Relaxed crystal structures

ThRhSb (F-43m), relaxed in HSE06:
{"group": "F-43m", "cell": {"a": 6.67}, "sites": [["Th", "4a", 0, 0, 0], ["Rh", "4c", 0.25, 0.25, 0.25], ["Sb", "4b", 0.5, 0.5, 0.5]]}

HfRhSb (F-43m), relaxed in HSE06:
{"group": "F-43m", "cell": {"a": 6.248}, "sites": [["Hf", "4a", 0, 0, 0], ["Rh", "4c", 0.25, 0.25, 0.25], ["Sb", "4b", 0.5, 0.5, 0.5]]}

Ag2BeSnTe4 (I-42m), relaxed in HSE06:
{"group": "I-42m", "cell": {"a": 6.062, "c": 13.186}, "sites": [["Ag", "4d", 0, 0.5, 0.25], ["Be", "2a", 0, 0, 0], ["Sn", "2b", 0, 0, 0.5], ["Te", "8i", 0.2272, 0.2272, 0.1163]]}

Ag2BeSnTe4 (I-4), relaxed in HSE06:
{"group": "I-4", "cell": {"a": 6.35, "c": 12.018}, "sites": [["Ag", "2a", 0, 0, 0], ["Ag", "2c", 0, 0.5, 0.25], ["Sn", "2b", 0, 0, 0.5], ["Be", "2d", 0, 0.5, 0.75], ["Te", "8g", 0.2281, 0.2747, 0.8634]]}
